Relaxed crystal structures

Sc2VO4(AsO4) (I-4m2), relaxed in r2SCAN+rVV10:
{"group": "I-4m2", "cell": {"a": 6.73, "c": 6.111}, "sites": [["Sc", "2a", 0, 0, 0], ["Sc", "2c", 0, 0.5, 0.25], ["V", "2b", 0, 0, 0.5], ["As", "2d", 0, 0.5, 0.75], ["O", "8i", 0.1919, 0, 0.6807], ["O", "8i", 0.3118, 0, 0.0687]]}

NaAuSc2O4 (P-3m1), relaxed in r2SCAN+rVV10:
{"group": "P-3m1", "cell": {"a": 3.181, "c": 11.464}, "sites": [["Au", "1a", 0, 0, 0], ["Na", "1b", 0, 0, 0.5], ["Sc", "2d", "1/3", "2/3", 0.2664], ["O", "2c", 0, 0, 0.1783], ["O", "2d", "2/3", "1/3", 0.3625]]}

Pb2ScNbO6 (R3m), relaxed in r2SCAN+rVV10:
{"group": "R3m", "cell": {"a": 5.751, "c": 14.245}, "sites": [["Sc", "3a", 0, 0, 0.0085], ["Nb", "3a", 0, 0, 0.507], ["Pb", "3a", 0, 0, 0.2803], ["Pb", "3a", 0, 0, 0.7756], ["O", "9b", 0.1774, 0.8226, 0.0778], ["O", "9b", 0.8349, 0.1651, 0.907]]}

YAu2ScO4 (P2/m), relaxed in r2SCAN+rVV10:
{"group": "P2/m", "cell": {"a": 5.859, "b": 3.379, "c": 6.349, "beta": 108.06}, "sites": [["Au", "1a", 0, 0, 0], ["Au", "1e", 0.5, 0.5, 0], ["Sc", "1g", 0.5, 0, 0.5], ["Y", "1f", 0, 0.5, 0.5], ["O", "2m", 0.1296, 0, 0.3348], ["O", "2n", 0.5948, 0.5, 0.335]]}
